Relaxed crystal structures

Y3IrO6 (R-3), relaxed in r2SCAN+rVV10:
{"group": "R-3", "cell": {"a": 9.724, "c": 9.695}, "sites": [["Y", "18f", 0.0479, 0.2684, 0.1799], ["Ir", "3a", 0, 0, 0], ["Ir", "3b", 0, 0, 0.5], ["O", "18f", 0.0312, 0.2005, 0.8988], ["O", "18f", 0.0399, 0.2092, 0.4004]]}

Ba3UO6 (R-3), relaxed in r2SCAN+rVV10:
{"group": "R-3", "cell": {"a": 10.549, "c": 12.414}, "sites": [["Ba", "18f", 0.0357, 0.2672, 0.2125], ["U", "3a", 0, 0, 0], ["U", "3b", 0, 0, 0.5], ["O", "18f", 0.0238, 0.1681, 0.8974], ["O", "18f", 0.0267, 0.1815, 0.4114]]}

CsNb3O6 (R-3), relaxed in r2SCAN+rVV10:
{"group": "R-3", "cell": {"a": 5.119, "c": 44.732}, "sites": [["Nb", "18f", 0.3523, 0.0003, 0.0835], ["Cs", "3a", 0, 0, 0], ["Cs", "3b", 0, 0, 0.5], ["O", "18f", 0.3208, 0.3208, 0.0566], ["O", "18f", 0.3205, 0.3206, 0.1104]]}

CsNb3O6 (R-3c), relaxed in r2SCAN+rVV10:
{"group": "R-3c", "cell": {"a": 5.117, "c": 44.662}, "sites": [["Nb", "18e", 0.6484, 0, 0.25], ["Cs", "6b", 0, 0, 0], ["O", "36f", 0.6793, 0.6791, 0.2769]]}

CsTa3O6 (R-3), relaxed in r2SCAN+rVV10:
{"group": "R-3", "cell": {"a": 5.106, "c": 44.853}, "sites": [["Ta", "18f", 0.3551, 0.0003, 0.0836], ["Cs", "3a", 0, 0, 0], ["Cs", "3b", 0, 0, 0.5], ["O", "18f", 0.3173, 0.3173, 0.0568], ["O", "18f", 0.317, 0.3169, 0.1105]]}

TlNb3O6 (R-3), relaxed in r2SCAN+rVV10:
{"group": "R-3", "cell": {"a": 5.118, "c": 41.843}, "sites": [["Nb", "18f", 0.3523, 0.0004, 0.0835], ["Tl", "3a", 0, 0, 0], ["Tl", "3b", 0, 0, 0.5], ["O", "18f", 0.3199, 0.3197, 0.0548], ["O", "18f", 0.3202, 0.3213, 0.1122]]}

FrNb3O6 (R-3), relaxed in r2SCAN+rVV10:
{"group": "R-3", "cell": {"a": 5.119, "c": 45.673}, "sites": [["Nb", "18f", 0.3523, 0.0003, 0.0835], ["Fr", "3a", 0, 0, 0], ["Fr", "3b", 0, 0, 0.5], ["O", "18f", 0.321, 0.3209, 0.0572], ["O", "18f", 0.3205, 0.3204, 0.1098]]}

LaB3O6 (R-3c), relaxed in r2SCAN+rVV10:
{"group": "R-3c", "cell": {"a": 6.856, "c": 16.873}, "sites": [["La", "6b", 0, 0, 0], ["B", "18e", 0.2037, 0, 0.25], ["O", "18e", 0.3983, 0, 0.25], ["O", "18e", 0.7995, 0, 0.25]]}

AcB3O6 (R-3c), relaxed in r2SCAN+rVV10:
{"group": "R-3c", "cell": {"a": 6.978, "c": 17.315}, "sites": [["Ac", "6b", 0, 0, 0], ["B", "18e", 0.2009, 0, 0.25], ["O", "18e", 0.3917, 0, 0.25], ["O", "18e", 0.8025, 0, 0.25]]}

CsNb3O6 (R-3), relaxed in r2SCAN:
{"group": "R-3", "cell": {"a": 5.131, "c": 45.241}, "sites": [["Nb", "18f", 0.3526, 0.0003, 0.0834], ["Cs", "3a", 0, 0, 0], ["Cs", "3b", 0, 0, 0.5], ["O", "18f", 0.3205, 0.3205, 0.0569], ["O", "18f", 0.3205, 0.321, 0.11]]}

CsNb3O6 (P-62m), relaxed in r2SCAN+rVV10:
{"group": "P-62m", "cell": {"a": 5.122, "c": 7.467}, "sites": [["Cs", "1a", 0, 0, 0], ["Nb", "3g", 0.3528, 0, 0.5], ["O", "6i", 0.6794, 0, 0.3392]]}

CsNb3O6 (Cm), relaxed in r2SCAN+rVV10:
{"group": "Cm", "cell": {"a": 5.251, "b": 9.096, "c": 7.603, "beta": 106.67}, "sites": [["Cs", "2a", 0.827, 0, 0.505], ["Nb", "2a", 0.3406, 0, 0.0096], ["Nb", "4b", 0.8963, 0.1492, 0.0128], ["O", "2a", 0.1287, 0, 0.2075], ["O", "4b", 0.6021, 0.1658, 0.1499], ["O", "2a", 0.6341, 0, 0.859], ["O", "4b", 0.1543, 0.1743, 0.8579]]}
